Relaxed structures: P4/nmm HfSiS(001) on Fm-3m HfO2(110)

6 cells of HfSiS(001) on 4 of HfO2(110), with [110] along [001]; the film is strained by +1.4% and −4.4% in the plane and +1.8% along its normal. The learned potential PET-MAD placed the film on the substrate, for up to three pairs of terminations. DFT then relaxed up to 6 Å on each side of the interface, with the rest of the substrate held and the rest of the film rigid, and the same atoms of each slab alone.

The interface (68 Hf, 88 O, 24 S and 24 Si atoms), relaxed in r2SCAN+rVV10:
204
Lattice="0 5.0379 0 -14.2494 0 0 0 0 50.4" pbc="T T F"
O -12.468 1.212 7.658
O -8.905 1.212 7.658
O -5.343 1.212 7.658
O -1.781 1.212 7.658
O -12.468 3.824 7.656
O -8.905 3.824 7.656
O -5.343 3.824 7.656
O -1.781 3.824 7.656
Hf -10.686 5.034 7.913
Hf -7.124 5.034 7.913
Hf -3.561 5.034 7.913
Hf 0.001 5.034 7.913
Hf -12.466 2.517 9.31
Hf -8.904 2.517 9.31
Hf -5.342 2.517 9.31
Hf -1.779 2.517 9.31
O -10.686 1.262 9.483
O -7.124 1.262 9.483
O -3.561 1.262 9.483
O 0.001 1.262 9.483
O -14.248 3.763 9.482
O -10.685 3.763 9.482
O -7.123 3.763 9.482
O -3.56 3.763 9.482
Hf -10.688 0 11.334
Hf -7.125 0 11.334
Hf -3.563 0 11.334
Hf -0.001 0 11.334
O -12.467 1.262 11.263
O -8.905 1.262 11.263
O -5.343 1.262 11.263
O -1.78 1.262 11.263
O -12.468 3.783 11.262
O -8.905 3.783 11.262
O -5.343 3.783 11.262
O -1.781 3.783 11.262
O -10.687 1.26 13.048
O -7.125 1.26 13.048
O -3.562 1.26 13.048
O 0 1.26 13.048
Hf -12.468 2.519 13.048
Hf -8.906 2.519 13.048
Hf -5.343 2.519 13.048
Hf -1.781 2.519 13.048
O -10.687 3.779 13.048
O -7.125 3.779 13.048
O -3.562 3.779 13.048
O 0 3.779 13.048
Hf -10.687 0 14.829
Hf -7.125 0 14.829
Hf -3.562 0 14.829
Hf 0 0 14.829
O -12.468 1.26 14.829
O -8.906 1.26 14.829
O -5.343 1.26 14.829
O -1.781 1.26 14.829
O -12.468 3.779 14.829
O -8.906 3.779 14.829
O -5.343 3.779 14.829
O -1.781 3.779 14.829
O -10.687 1.26 16.611
O -7.125 1.26 16.611
O -3.562 1.26 16.611
O 0 1.26 16.611
Hf -12.468 2.519 16.611
Hf -8.906 2.519 16.611
Hf -5.343 2.519 16.611
Hf -1.781 2.519 16.611
O -10.687 3.779 16.611
O -7.125 3.779 16.611
O -3.562 3.779 16.611
O 0 3.779 16.611
Hf -10.687 0 18.392
Hf -7.125 0 18.392
Hf -3.562 0 18.392
Hf 0 0 18.392
O -12.468 1.26 18.392
O -8.906 1.26 18.392
O -5.343 1.26 18.392
O -1.781 1.26 18.392
O -12.468 3.779 18.392
O -8.906 3.779 18.392
O -5.343 3.779 18.392
O -1.781 3.779 18.392
O -10.687 1.26 20.173
O -7.125 1.26 20.173
O -3.562 1.26 20.173
O 0 1.26 20.173
Hf -12.468 2.519 20.173
Hf -8.906 2.519 20.173
Hf -5.343 2.519 20.173
Hf -1.781 2.519 20.173
O -10.687 3.779 20.173
O -7.125 3.779 20.173
O -3.562 3.779 20.173
O 0 3.779 20.173
O -12.468 0.98 21.907
O -8.916 0.989 21.91
O -5.343 0.996 21.906
O -1.772 0.989 21.91
Hf -14.244 4.998 21.882
Hf -10.693 4.998 21.882
Hf -7.13 5.014 21.871
Hf -3.557 5.014 21.871
O -12.468 3.503 22.029
O -8.914 3.516 22.013
O -5.343 3.527 22
O -1.774 3.515 22.014
O -14.244 1.613 23.837
O -10.693 1.613 23.837
O -7.127 1.594 23.768
O -3.559 1.595 23.769
O -10.687 4.109 23.811
O -7.123 4.087 23.77
O -3.564 4.088 23.77
O -0.001 4.109 23.811
Hf -8.912 2.766 24.02
Hf -5.343 2.762 23.987
Hf -1.776 2.766 24.021
Hf -12.468 2.772 24.06
Hf -7.111 0.287 25.329
Hf -3.576 0.287 25.33
Hf -10.67 0.29 25.404
Hf -0.017 0.29 25.404
O -8.877 1.423 25.644
O -5.344 1.431 25.617
O -1.81 1.423 25.646
O -12.468 4.044 25.648
O -8.881 4.04 25.609
O -5.344 4.037 25.581
O -1.806 4.041 25.61
O -12.468 1.415 25.688
S -10.117 0.211 28.344
S -0.55 0.211 28.343
S -5.332 0.203 28.433
S -12.457 2.732 28.429
S -7.696 2.723 28.369
S -2.97 2.723 28.37
Hf -12.458 0.209 29.421
Hf -7.71 0.206 29.422
Hf -2.956 0.207 29.422
Hf -10.085 2.727 29.398
Hf -5.333 2.724 29.407
Hf -0.582 2.727 29.398
Si -8.897 1.468 31.543
Si -1.769 1.468 31.543
Si -8.897 3.983 31.543
Si -1.769 3.983 31.543
Si -13.645 1.469 31.551
Si -11.27 1.468 31.551
Si -6.522 1.466 31.552
Si -4.144 1.466 31.552
Si -13.645 3.984 31.551
Si -11.27 3.985 31.551
Si -6.522 3.984 31.552
Si -4.144 3.984 31.552
Hf -10.083 0.207 33.713
Hf -5.333 0.207 33.713
Hf -0.583 0.207 33.713
Hf -12.458 2.726 33.713
Hf -7.708 2.726 33.713
Hf -2.958 2.726 33.713
S -12.457 0.207 34.641
S -7.708 0.207 34.641
S -2.958 0.207 34.641
S -10.082 2.726 34.641
S -5.333 2.726 34.641
S -0.583 2.726 34.641
S -10.081 0.207 36.614
S -5.331 0.207 36.614
S -0.581 0.207 36.614
S -12.456 2.726 36.614
S -7.706 2.726 36.614
S -2.956 2.726 36.614
Hf -12.456 0.206 37.544
Hf -7.706 0.206 37.544
Hf -2.956 0.206 37.544
Hf -10.081 2.725 37.544
Hf -5.331 2.725 37.544
Hf -0.582 2.725 37.544
Si -13.644 1.466 39.68
Si -11.27 1.467 39.679
Si -8.894 1.466 39.68
Si -6.52 1.467 39.679
Si -4.144 1.466 39.68
Si -1.77 1.467 39.679
Si -13.644 3.986 39.679
Si -11.269 3.985 39.68
Si -8.895 3.986 39.679
Si -6.519 3.985 39.68
Si -4.145 3.986 39.679
Si -1.769 3.985 39.68
Hf -10.082 0.207 41.805
Hf -5.332 0.207 41.805
Hf -0.583 0.207 41.805
Hf -12.457 2.726 41.805
Hf -7.707 2.726 41.805
Hf -2.957 2.726 41.805
S -12.458 0.207 42.816
S -7.708 0.207 42.816
S -2.958 0.207 42.816
S -10.083 2.726 42.816
S -5.333 2.726 42.816
S -0.583 2.726 42.816

The strained slab of P4/nmm HfSiS(001) alone (24 Hf, 24 S and 24 Si atoms), relaxed in r2SCAN+rVV10:
72
Lattice="0 5.0379 0 -14.2494 0 0 0 0 28" pbc="T T F"
S -10.082 0.2 6.737
S -5.332 0.2 6.737
S -0.583 0.2 6.737
S -12.457 2.719 6.737
S -7.707 2.719 6.737
S -2.957 2.719 6.737
Hf -12.457 0.2 7.781
Hf -7.707 0.2 7.781
Hf -2.957 0.2 7.781
Hf -10.082 2.719 7.781
Hf -5.332 2.719 7.781
Hf -0.583 2.719 7.781
Si -13.644 1.459 9.919
Si -11.27 1.459 9.919
Si -8.895 1.459 9.919
Si -6.52 1.459 9.919
Si -4.145 1.459 9.919
Si -1.77 1.459 9.919
Si -13.645 3.978 9.919
Si -11.269 3.978 9.919
Si -8.895 3.978 9.919
Si -6.52 3.978 9.919
Si -4.145 3.978 9.919
Si -1.77 3.978 9.919
Hf -10.082 0.2 12.084
Hf -5.332 0.2 12.084
Hf -0.583 0.2 12.084
Hf -12.457 2.719 12.084
Hf -7.707 2.719 12.084
Hf -2.958 2.719 12.084
S -12.457 0.2 13.012
S -7.707 0.2 13.012
S -2.957 0.2 13.012
S -10.082 2.719 13.012
S -5.332 2.719 13.012
S -0.582 2.719 13.012
S -10.081 0.2 14.986
S -5.331 0.2 14.986
S -0.581 0.2 14.986
S -12.455 2.719 14.986
S -7.706 2.719 14.986
S -2.956 2.719 14.986
Hf -12.456 0.199 15.915
Hf -7.706 0.199 15.915
Hf -2.956 0.199 15.915
Hf -10.081 2.718 15.915
Hf -5.331 2.718 15.915
Hf -0.581 2.718 15.915
Si -13.643 1.459 18.051
Si -11.269 1.46 18.05
Si -8.893 1.459 18.051
Si -6.519 1.46 18.05
Si -4.144 1.459 18.051
Si -1.769 1.46 18.05
Si -13.644 3.979 18.05
Si -11.268 3.978 18.051
Si -8.894 3.979 18.05
Si -6.519 3.978 18.051
Si -4.144 3.979 18.05
Si -1.769 3.978 18.051
Hf -10.082 0.2 20.176
Hf -5.332 0.2 20.176
Hf -0.582 0.2 20.176
Hf -12.457 2.719 20.176
Hf -7.707 2.719 20.176
Hf -2.957 2.719 20.176
S -12.457 0.2 21.188
S -7.708 0.2 21.188
S -2.958 0.2 21.188
S -10.082 2.719 21.188
S -5.333 2.719 21.188
S -0.583 2.719 21.188
